Relaxed surfaces of MnTa (P4/nmm)

Miller indices refer to the conventional cell with roughly a = 3.1 Å, c = 6.2 Å. A slab's termination, or an adsorbate's site, needn't be the most stable one. Unless it was free, the lattice is the bulk crystal's, which may come from another functional.

A (110) slab (20 Mn and 20 Ta atoms), relaxed in r2SCAN:
40
Lattice="4.4736 0 0 0 12.6701 0 0 0 23.8472" pbc="T T F"
Mn 2.237 0.762 7.531
Ta 0 2.361 7.468
Ta 2.237 3.974 7.468
Mn 0 5.573 7.531
Mn 2.237 7.097 7.531
Ta 0 8.696 7.468
Ta 2.237 10.309 7.468
Mn 0 11.908 7.531
Mn 0 0.796 9.648
Mn 2.237 5.539 9.648
Mn 0 7.131 9.648
Mn 2.237 11.874 9.648
Ta 2.237 2.305 9.686
Ta 0 4.03 9.686
Ta 2.237 8.64 9.686
Ta 0 10.365 9.686
Mn 2.237 0.751 11.924
Ta 0 2.293 11.924
Ta 2.237 4.042 11.924
Mn 0 5.584 11.924
Mn 2.237 7.086 11.924
Ta 0 8.628 11.924
Ta 2.237 10.377 11.924
Mn 0 11.919 11.924
Mn 0 0.796 14.199
Ta 2.237 2.305 14.162
Ta 0 4.03 14.162
Mn 2.237 5.539 14.199
Mn 0 7.131 14.199
Ta 2.237 8.64 14.162
Ta 0 10.365 14.162
Mn 2.237 11.874 14.199
Mn 2.237 0.762 16.316
Mn 0 5.573 16.316
Mn 2.237 7.097 16.316
Mn 0 11.908 16.316
Ta 0 2.361 16.38
Ta 2.237 3.974 16.38
Ta 0 8.696 16.38
Ta 2.237 10.309 16.38

A (102) slab (20 Mn and 20 Ta atoms), relaxed in r2SCAN:
40
Lattice="3.1633 0 0 0 17.9062 0 0 0 23.9649" pbc="T T F"
Ta 0.791 1.128 7.529
Ta 2.372 3.385 7.52
Ta 0.791 10.081 7.529
Ta 2.372 12.338 7.52
Mn 0.791 5.58 7.614
Mn 2.372 7.794 7.582
Mn 0.791 14.533 7.614
Mn 2.372 16.747 7.582
Mn 0.791 3.415 9.676
Mn 2.372 5.612 9.696
Ta 0.791 7.843 9.732
Mn 0.791 12.368 9.676
Mn 2.372 14.566 9.696
Ta 0.791 16.796 9.732
Ta 2.372 1.242 9.842
Ta 2.372 10.195 9.842
Mn 2.372 3.359 11.933
Ta 0.791 5.542 11.897
Mn 2.372 12.312 11.933
Ta 0.791 14.495 11.897
Mn 0.791 1.136 12.032
Mn 0.791 10.089 12.032
Ta 2.372 7.906 12.068
Ta 2.372 16.859 12.068
Ta 0.791 3.253 14.123
Ta 0.791 12.206 14.123
Ta 2.372 5.604 14.233
Ta 2.372 14.558 14.233
Mn 2.372 1.08 14.289
Mn 0.791 7.835 14.269
Mn 2.372 10.033 14.289
Mn 0.791 16.788 14.269
Ta 0.791 1.11 16.445
Ta 2.372 3.367 16.436
Mn 0.791 5.654 16.383
Mn 2.372 7.868 16.351
Ta 0.791 10.063 16.445
Ta 2.372 12.32 16.436
Mn 0.791 14.607 16.383
Mn 2.372 16.821 16.351

A (101) slab (16 Mn and 16 Ta atoms), relaxed in r2SCAN:
32
Lattice="3.1633 0 0 0 14.1618 0 0 0 25.4881" pbc="T T F"
Mn 0.791 6.085 7.645
Mn 0.791 13.166 7.645
Ta 2.372 3.957 8.2
Ta 2.372 11.037 8.2
Ta 0.791 1.771 8.821
Ta 0.791 8.851 8.821
Mn 2.372 6.731 9.597
Mn 2.372 13.812 9.597
Mn 0.791 4.603 10.284
Mn 0.791 11.684 10.284
Ta 2.372 2.559 11.014
Ta 2.372 9.64 11.014
Ta 0.791 0.293 11.652
Ta 0.791 7.374 11.652
Mn 2.372 5.289 12.382
Mn 2.372 12.37 12.382
Mn 0.791 3.22 13.106
Mn 0.791 10.301 13.106
Ta 2.372 1.135 13.837
Ta 2.372 8.216 13.837
Ta 0.791 5.95 14.474
Ta 0.791 13.031 14.474
Mn 2.372 3.906 15.204
Mn 2.372 10.987 15.204
Mn 0.791 1.778 15.891
Mn 0.791 8.859 15.891
Ta 2.372 6.739 16.667
Ta 2.372 13.82 16.667
Ta 0.791 4.553 17.288
Ta 0.791 11.634 17.288
Mn 2.372 2.424 17.843
Mn 2.372 9.505 17.843

A (001) slab (4 Mn and 4 Ta atoms), relaxed in r2SCAN:
8
Lattice="3.1633 0 0 0 3.1633 0 0 0 26.0417" pbc="T T F"
Mn 0.791 0.791 7.4
Ta 2.372 2.372 8.981
Ta 0.791 0.791 10.743
Mn 2.372 2.372 12.254
Mn 0.791 0.791 13.787
Ta 2.372 2.372 15.299
Ta 0.791 0.791 17.061
Mn 2.372 2.372 18.642

A (103) slab (24 Mn and 24 Ta atoms), relaxed in r2SCAN:
48
Lattice="3.1633 0 0 0 22.8202 0 0 0 26.8011" pbc="T T F"
Mn 2.372 17.651 7.533
Ta 0.791 19.923 7.961
Ta 2.372 22.152 8.375
Mn 0.791 1.481 8.889
Mn 2.372 15.086 9.192
Mn 2.372 3.647 9.328
Ta 0.791 5.887 9.72
Ta 0.791 17.297 9.656
Ta 2.372 8.095 10.138
Ta 2.372 19.602 10.229
Mn 0.791 21.767 10.487
Mn 0.791 10.237 10.586
Mn 2.372 1.1 10.946
Mn 2.372 12.495 10.867
Ta 0.791 3.275 11.436
Ta 0.791 14.676 11.376
Ta 2.372 5.564 12.022
Ta 2.372 16.957 11.985
Mn 0.791 7.714 12.269
Mn 0.791 19.103 12.339
Mn 2.372 9.885 12.644
Mn 2.372 21.285 12.686
Ta 0.791 0.598 13.084
Ta 0.791 12.054 13.061
Ta 2.372 2.872 13.743
Ta 2.372 14.328 13.721
Mn 0.791 16.462 14.119
Mn 0.791 5.042 14.161
Mn 2.372 7.212 14.535
Mn 2.372 18.644 14.466
Ta 0.791 9.363 14.782
Ta 0.791 20.789 14.82
Ta 2.372 0.25 15.43
Ta 2.372 11.652 15.369
Mn 0.791 2.432 15.938
Mn 0.791 13.826 15.859
Mn 2.372 4.689 16.218
Mn 2.372 15.98 16.318
Ta 0.791 18.145 16.577
Ta 0.791 6.832 16.666
Ta 2.372 9.039 17.084
Ta 2.372 20.45 17.149
Mn 0.791 11.279 17.477
Mn 0.791 22.66 17.614
Mn 2.372 13.445 17.916
Ta 0.791 15.594 18.43
Ta 2.372 17.823 18.844
Mn 0.791 20.095 19.273

A (112) slab (24 Mn and 24 Ta atoms), relaxed in r2SCAN:
48
Lattice="4.4736 0 0 0 15.5107 0 0 0 24.9812" pbc="T T F"
Mn 0 1.033 7.57
Mn 0 8.788 7.57
Ta 2.237 5.234 7.806
Ta 2.237 12.99 7.806
Ta 2.237 2.501 8.343
Ta 2.237 10.256 8.343
Mn 0 6.442 8.682
Mn 0 14.197 8.682
Mn 2.237 0.012 9.198
Ta 0 3.894 9.216
Mn 2.237 7.767 9.198
Ta 0 11.649 9.216
Ta 0 1.235 10.187
Mn 2.237 5.193 10.22
Ta 0 8.991 10.187
Mn 2.237 12.948 10.22
Ta 2.237 2.673 11.125
Ta 2.237 10.429 11.125
Mn 0 6.388 11.183
Mn 0 14.143 11.183
Mn 0 3.903 12.024
Ta 2.237 7.695 11.965
Mn 0 11.658 12.024
Ta 2.237 15.451 11.965
Ta 0 1.364 13.016
Mn 2.237 5.156 12.957
Ta 0 9.119 13.016
Mn 2.237 12.912 12.957
Mn 2.237 2.671 13.799
Mn 2.237 10.427 13.799
Ta 0 6.386 13.856
Ta 0 14.141 13.856
Ta 2.237 0.069 14.794
Mn 0 3.866 14.761
Ta 2.237 7.824 14.794
Mn 0 11.622 14.761
Mn 0 1.292 15.783
Ta 2.237 5.166 15.765
Mn 0 9.048 15.783
Ta 2.237 12.921 15.765
Mn 2.237 2.617 16.3
Mn 2.237 10.373 16.3
Ta 0 6.559 16.639
Ta 0 14.314 16.639
Ta 0 3.825 17.175
Ta 0 11.581 17.175
Mn 2.237 0.271 17.411
Mn 2.237 8.026 17.411
